Relaxed structures: monolayer HfS2 on Mg(0001)

The learned potential PET-MAD placed the sheet on the contact. DFT then relaxed the sheet and the contact's outer planes.

The sheet on a slab of the contact (Hf3Mg16S6), relaxed in r2SCAN+rVV10:
25
Lattice="0 6.2929 0 -5.4499 -3.1465 0 0 0 27.0966" pbc="T T F"
Mg -4.542 -1.573 6.891
Mg -1.817 0 6.891
Mg -4.542 1.573 6.891
Mg -1.817 3.147 6.891
Mg -2.725 -1.573 9.549
Mg 0 0 9.549
Mg -2.725 1.573 9.549
Mg 0 3.147 9.549
Mg -4.542 -1.573 12.21
Mg -1.817 0 12.21
Mg -4.542 1.573 12.21
Mg -1.817 3.147 12.21
Mg -2.725 -1.571 14.722
Mg -5.449 -3.14 14.861
Mg -2.725 1.57 14.864
Mg -0.008 3.143 14.863
S -4.52 1.591 17.198
S -0.887 1.591 17.198
S -2.704 -1.555 17.28
Hf -4.522 -2.607 18.772
Hf -2.705 0.546 18.771
Hf -0.883 3.688 18.771
S -4.515 -0.511 20.18
S -0.894 -0.509 20.179
S -2.702 2.646 20.18

The sheet on a slab of the contact (Hf3Mg20S6), relaxed in r2SCAN+rVV10:
29
Lattice="0 6.2929 0 -5.4499 -3.1465 0 0 0 29.7183" pbc="T T F"
Mg -2.725 -1.573 6.891
Mg 0 0 6.891
Mg -2.725 1.573 6.891
Mg 0 3.147 6.891
Mg -4.542 -1.573 9.536
Mg -1.817 0 9.536
Mg -4.542 1.573 9.536
Mg -1.817 3.147 9.536
Mg -2.725 -1.573 12.183
Mg 0 0 12.183
Mg -2.725 1.573 12.183
Mg 0 3.147 12.183
Mg -4.542 -1.573 14.832
Mg -1.817 0 14.832
Mg -4.542 1.573 14.832
Mg -1.817 3.147 14.832
Mg -5.405 -0.027 17.45
Mg -0.052 -0.024 17.464
Mg -2.743 1.63 17.456
Mg -2.716 4.72 17.465
S -4.672 -0.528 20.002
S -1.025 -0.534 19.991
S -2.851 2.606 19.998
Hf -2.847 -1.582 21.509
Hf -4.668 1.563 21.531
Hf -1.033 1.564 21.525
S -4.659 -2.626 22.931
S -2.849 0.508 22.932
S -1.04 3.663 22.934
